Relaxed structures: Fd-3m C(111) on P63mc ZnO(0001)A

7 cells of C(111) on 4 of ZnO(0001)A, with [3-1-2] along [11-20]; the film is strained by −2.9% and −2.9% in the plane and +0.3% along its normal. The learned potential PET-MAD placed the film on the substrate, for up to three pairs of terminations. DFT then relaxed up to 6 Å on each side of the interface, with the rest of the substrate held and the rest of the film rigid, and the same atoms of each slab alone.

The strained slab of Fd-3m C(111) alone (C98H7), relaxed in r2SCAN+rVV10:
105
Lattice="6.4641 0 0 -3.232 5.5981 0 0 0 28" pbc="T T F"
C 3.716 0.479 6.916
C -0.379 1.268 6.883
C 4.644 1.573 6.867
C 0.547 2.369 6.93
C 0.078 3.674 6.938
C 0.952 4.768 6.936
C 4.247 2.849 7.169
C -3.211 5.582 7.156
C -1.24 3.894 7.594
C 2.278 4.541 7.575
C 2.461 0.739 7.726
C 1.809 2.116 7.734
C 2.929 3.148 7.741
C -1.889 5.305 7.75
C 2.998 0.641 9.241
C -0.72 3.797 9.208
C 1.717 4.633 9.226
C 1.25 2.215 9.27
C 3.433 3.057 9.3
C -2.417 5.418 9.305
C 5.351 1.422 9.353
C 5.837 0.106 9.74
C 3.957 1.697 9.716
C -0.191 2.481 9.678
C 0.268 4.891 9.651
C 2.096 3.309 9.838
C -2.05 4.08 9.816
C 1.67 0.898 9.852
C 5.81 0.097 11.333
C 1.654 0.896 11.333
C 3.963 1.696 11.333
C -0.193 2.496 11.333
C 2.116 3.296 11.333
C -2.04 4.095 11.333
C 0.269 4.895 11.333
C 4.424 0.363 11.85
C 0.269 1.163 11.85
C 2.577 1.963 11.85
C -1.578 2.762 11.85
C 0.731 3.562 11.85
C 3.039 4.362 11.85
C -1.116 5.162 11.85
C 4.424 0.363 13.393
C 0.269 1.163 13.393
C 2.578 1.963 13.393
C -1.578 2.762 13.393
C 0.731 3.562 13.393
C 3.039 4.362 13.393
C -1.116 5.162 13.393
C 3.039 0.63 13.911
C 5.348 1.43 13.911
C 1.192 2.229 13.911
C 3.501 3.029 13.911
C -0.655 3.829 13.911
C 1.654 4.628 13.911
C -2.501 5.428 13.911
C 3.039 0.63 15.454
C 5.348 1.43 15.454
C 1.192 2.229 15.454
C 3.501 3.029 15.454
C -0.655 3.829 15.454
C 1.654 4.628 15.454
C -2.501 5.428 15.454
C 5.809 0.097 15.971
C 1.654 0.896 15.971
C 3.963 1.696 15.971
C -0.193 2.496 15.971
C 2.116 3.296 15.971
C -2.04 4.095 15.971
C 0.269 4.895 15.971
C 5.81 0.096 17.51
C 1.654 0.896 17.51
C 3.963 1.696 17.51
C -0.192 2.496 17.51
C 2.116 3.295 17.51
C -2.039 4.095 17.51
C 0.269 4.895 17.51
C 4.425 0.363 18.027
C 0.269 1.163 18.027
C 2.578 1.962 18.027
C -1.578 2.762 18.027
C 0.731 3.562 18.027
C 3.04 4.362 18.027
C -1.116 5.161 18.027
C 4.425 0.363 19.571
C 0.27 1.163 19.571
C 2.578 1.962 19.571
C -1.577 2.762 19.571
C 0.731 3.562 19.571
C 3.04 4.362 19.571
C -1.116 5.161 19.571
C 3.04 0.63 20.061
C 5.348 1.429 20.061
C 1.193 2.229 20.061
C 3.502 3.029 20.061
C -0.654 3.829 20.061
C 1.655 4.628 20.061
C -2.501 5.428 20.061
H 3.04 0.631 21.162
H 5.348 1.43 21.162
H 1.193 2.23 21.162
H 3.501 3.03 21.162
H -0.654 3.83 21.162
H 1.654 4.629 21.162
H -2.501 5.429 21.162

The interface (C98H7O36Zn36), relaxed in r2SCAN+rVV10:
177
Lattice="6.4641 0 0 -3.232 5.5981 0 0 0 51.84" pbc="T T F"
Zn -1.612 2.805 6.698
O 4.848 1.049 7.531
O -0.094 3.686 7.533
O 3.323 3.683 7.535
O 1.618 0.936 7.614
Zn 1.617 4.669 7.936
Zn 0.112 1.801 8.307
Zn 3.119 1.805 8.305
Zn -1.618 4.797 8.31
O 1.617 4.664 10.01
O -0.005 1.868 10.251
O 3.227 1.868 10.252
O -1.617 4.663 10.253
Zn 1.614 0.933 10.844
Zn 4.846 0.889 10.8
Zn 0.038 3.752 10.802
Zn 3.193 3.752 10.802
O 1.616 0.933 12.787
O 4.848 0.933 12.787
O 0 3.732 12.787
O 3.232 3.732 12.787
Zn 0 1.866 13.412
Zn 3.232 1.866 13.412
Zn -1.616 4.665 13.412
Zn 1.616 4.665 13.412
O 0 1.866 15.388
O 3.232 1.866 15.388
O -1.616 4.665 15.388
O 1.616 4.665 15.388
Zn 1.616 0.933 16.013
Zn 4.848 0.933 16.013
Zn 0 3.732 16.013
Zn 3.232 3.732 16.013
O 1.616 0.933 17.988
O 4.848 0.933 17.988
O 0 3.732 17.988
O 3.232 3.732 17.988
Zn 0 1.866 18.614
Zn 3.232 1.866 18.614
Zn -1.616 4.665 18.614
Zn 1.616 4.665 18.614
O 0 1.866 20.59
O 3.232 1.866 20.59
O -1.616 4.665 20.59
O 1.616 4.665 20.59
Zn 1.616 0.933 21.215
Zn 4.848 0.933 21.215
Zn 0 3.732 21.215
Zn 3.232 3.732 21.215
O 1.616 0.933 23.19
O 4.848 0.933 23.19
O 0 3.732 23.19
O 3.232 3.732 23.19
Zn 0 1.866 23.816
Zn 3.232 1.866 23.816
Zn -1.616 4.665 23.816
Zn 1.616 4.665 23.816
O -0.057 1.839 25.803
O 3.216 1.92 25.768
O -1.614 4.639 25.77
O 1.627 4.675 25.821
Zn 0.013 3.714 26.122
Zn 1.623 0.934 26.334
Zn 4.754 0.937 26.574
Zn 3.232 3.758 26.584
O 1.627 0.797 28.232
O 4.658 1.035 28.465
O 3.539 3.728 28.459
Zn -0.051 1.302 29.091
Zn 3 1.967 29.052
Zn -1.374 4.625 29.12
O 0.325 3.425 29.657
C 0.482 3.427 31.041
C 0.068 1.04 31.098
C 2.378 1.847 31.055
C -1.336 5.018 31.125
C 4.211 0.248 31.313
C 4.677 2.648 31.315
C 2.828 4.245 31.331
C 2.819 0.509 31.524
C 5.148 1.312 31.537
C 3.283 2.905 31.539
C 1.436 4.506 31.544
C 0.992 2.103 31.571
C -2.707 5.317 31.583
C -0.867 3.715 31.666
C 2.836 0.515 33.191
C 5.143 1.321 33.221
C 0.991 2.121 33.159
C 3.3 2.928 33.227
C -0.848 3.719 33.21
C 1.443 4.51 33.219
C -2.706 5.316 33.203
C 1.45 0.789 33.687
C 3.756 1.584 33.695
C -0.389 2.386 33.704
C 1.912 3.182 33.7
C -2.239 3.989 33.714
C 0.065 4.789 33.711
C 2.372 5.58 33.7
C 1.451 0.786 35.257
C 3.76 1.586 35.257
C -0.396 2.385 35.257
C 1.913 3.185 35.257
C -2.243 3.985 35.257
C 0.066 4.785 35.257
C 2.375 5.584 35.257
C 4.221 0.253 35.774
C 0.066 1.053 35.774
C 2.375 1.852 35.774
C 4.683 2.652 35.774
C 0.528 3.452 35.774
C 2.836 4.252 35.774
C -1.319 5.051 35.774
C 4.221 0.253 37.317
C 0.066 1.053 37.317
C 2.375 1.852 37.317
C 4.683 2.652 37.317
C 0.528 3.452 37.317
C 2.836 4.252 37.317
C -1.319 5.051 37.317
C 2.836 0.519 37.834
C 5.145 1.319 37.834
C 0.989 2.119 37.834
C 3.298 2.919 37.834
C -0.857 3.718 37.834
C 1.451 4.518 37.834
C -2.704 5.318 37.834
C 2.836 0.519 39.378
C 5.145 1.319 39.378
C 0.989 2.119 39.378
C 3.298 2.919 39.378
C -0.857 3.718 39.378
C 1.451 4.518 39.378
C -2.704 5.318 39.378
C 1.451 0.786 39.895
C 3.76 1.586 39.895
C -0.396 2.386 39.895
C 1.913 3.185 39.895
C -2.243 3.985 39.895
C 0.066 4.785 39.895
C 2.375 5.584 39.895
C 1.452 0.786 41.434
C 3.76 1.586 41.434
C -0.395 2.385 41.434
C 1.913 3.185 41.434
C -2.242 3.985 41.434
C 0.066 4.784 41.434
C 2.375 5.584 41.434
C 4.222 0.253 41.951
C 0.066 1.052 41.951
C 2.375 1.852 41.951
C 4.684 2.652 41.951
C 0.528 3.452 41.951
C 2.837 4.251 41.951
C -1.319 5.051 41.951
C 4.222 0.253 43.495
C 0.067 1.052 43.495
C 2.375 1.852 43.495
C 4.684 2.652 43.495
C 0.528 3.452 43.495
C 2.837 4.251 43.495
C -1.318 5.051 43.495
C 2.837 0.519 43.985
C 5.146 1.319 43.985
C 0.99 2.119 43.985
C 3.299 2.918 43.985
C -0.857 3.718 43.985
C 1.452 4.518 43.985
C -2.704 5.318 43.985
H 2.837 0.52 45.085
H 5.145 1.32 45.085
H 0.99 2.12 45.085
H 3.298 2.92 45.085
H -0.857 3.719 45.085
H 1.452 4.519 45.085
H -2.704 5.319 45.085
